Relaxed point defects in Rb2Sn2O3 (R-3m)

Each is one defect in a periodic cell, named by the atoms that it adds and removes. Nearby atoms may have rearranged, and its site needn't be the most stable one. Unless it was free, the lattice is the bulk crystal's, which may come from another functional.

One O vacancy (O59Rb40Sn40, charge +1, atomic moments summing to 0.5 μB), relaxed in r2SCAN+rVV10:
139
Lattice="3.0361 -15.7759 0 15.1804 -1.7529 -4.9591 9.1082 8.7644 9.9183" pbc="T T T"
Sn 15.164 -15.767 -3.903
Sn 15.179 -5.242 -3.901
Rb 12.155 -14.015 -2.485
Rb 18.205 -14.024 -2.466
Rb 15.187 -8.769 -2.472
Rb 12.134 -3.513 -2.471
Rb 18.219 -3.602 -2.354
Sn 9.106 -12.286 -1.057
Sn 15.186 -12.273 -1.059
Sn 21.253 -12.285 -1.061
Sn 6.065 -7.003 -1.059
Sn 12.143 -7.017 -1.065
Sn 9.126 -1.759 -1.056
Sn 15.188 -1.761 -1.051
Sn 18.216 -7.02 -1.041
O 4.56 -13.226 0.013
O 7.581 -13.223 0.019
O 10.623 -13.154 -0.006
O 16.703 -13.153 0
O 19.737 -13.157 -0.004
O 13.665 -13.147 -0.002
O 3.06 -10.542 -0.002
Rb 6.071 -10.527 0.007
O 9.08 -10.543 -0.001
Rb 12.148 -10.518 -0.003
O 15.182 -10.521 -0.002
Rb 18.217 -10.526 0.002
O 21.256 -10.528 -0.016
O 1.527 -7.888 0
O 4.554 -7.888 0.001
O 7.581 -7.887 -0.003
O 10.619 -7.901 -0.014
O 13.661 -7.893 -0.005
O 16.698 -7.896 0.004
O 19.738 -7.899 0.002
Rb 9.111 -5.266 -0.001
O 12.142 -5.266 -0.001
Rb 15.176 -5.269 -0.003
O 18.219 -5.268 0.033
Rb 21.256 -5.266 0.018
Rb 3.038 -5.248 -0.009
O 6.049 -5.234 0.001
O 1.525 -2.555 -0.018
O 4.547 -2.551 -0.016
O 7.59 -2.624 0.006
O 10.631 -2.637 0.006
O 13.667 -2.636 -0.006
O 16.706 -2.637 0.016
O 19.732 -2.638 0.019
Rb 6.193 -0.001 -0.001
O 9.118 -0.001 -0.001
Rb 12.153 -0.004 0.004
O 15.189 -0.003 -0.008
Rb 18.219 -0.004 0.023
Sn 6.071 -14.173 0.954
Sn 3.042 -8.773 1.057
Sn 9.104 -8.77 1.051
Sn 15.177 -8.771 1.06
Sn 21.259 -8.781 1.056
Sn 6.077 -3.49 1.058
Sn 12.154 -3.516 1.061
Sn 18.219 -3.511 1.093
Sn 15.185 1.748 1.061
Sn 9.126 1.756 1.059
Rb 9.121 -12.272 2.495
Rb 6.069 -7.013 2.484
Rb 12.134 -7.023 2.468
Rb 18.225 -7.029 2.484
Rb 24.273 -7.015 2.471
Rb 9.126 -1.751 2.485
Rb 15.171 -1.735 2.478
Rb 21.265 -1.744 2.487
Rb 12.152 3.507 2.478
Rb 18.211 3.503 2.48
Sn 12.139 -10.515 3.897
Sn 18.216 -10.513 3.895
Sn 9.103 -5.26 3.895
Sn 15.178 -5.255 3.869
Sn 21.242 -5.249 3.901
Sn 6.065 -0.007 3.912
Sn 12.136 0.015 3.903
Sn 18.219 0.001 3.898
Sn 24.294 0.009 3.905
Sn 21.232 5.255 3.904
Rb 15.179 -8.76 4.935
O 13.663 -6.128 4.94
O 16.692 -6.128 4.944
O 25.807 -6.139 4.949
Rb 12.138 -3.5 4.938
O 15.177 -3.498 4.927
Rb 9.108 -8.767 4.953
O 12.148 -8.762 4.96
O 18.21 -8.763 4.967
Rb 21.245 -8.762 4.955
O 24.278 -8.762 4.962
Rb 27.203 -8.764 4.959
O 7.589 -6.139 4.956
O 10.624 -6.134 4.957
O 19.731 -6.129 4.971
O 22.766 -6.127 4.954
O 9.108 -3.508 4.956
Rb 18.222 -3.497 4.963
O 21.256 -3.499 4.961
Rb 24.287 -3.498 4.959
O 7.591 -0.88 4.956
O 10.626 -0.874 4.962
O 13.657 -0.866 4.958
O 16.698 -0.872 4.957
O 19.737 -0.875 4.962
O 22.779 -0.862 4.968
O 6.068 1.75 4.958
Rb 9.108 1.756 4.965
O 12.141 1.763 4.974
Rb 15.18 1.758 4.955
O 18.215 1.751 4.958
Rb 21.249 1.751 4.959
O 24.317 1.781 4.959
O 4.555 4.374 4.959
O 7.59 4.382 4.96
O 10.626 4.392 4.957
O 13.661 4.392 4.957
O 16.695 4.385 4.958
O 19.731 4.379 4.965
O 22.771 4.39 4.967
Sn 12.149 -7.004 6.005
Sn 18.209 -7.006 6.012
Sn 9.111 -1.756 6.018
Sn 15.178 -1.747 6.002
Sn 21.258 -1.747 6.022
Sn 6.075 3.504 6.02
Sn 12.145 3.522 6.017
Sn 18.21 3.501 6.017
Rb 15.179 -5.165 7.314
Rb 12.147 0.002 7.434
Rb 18.212 0.002 7.43
Rb 9.095 5.261 7.424
Rb 15.193 5.257 7.421
Sn 12.14 -3.52 8.858
Sn 12.142 7.163 8.967
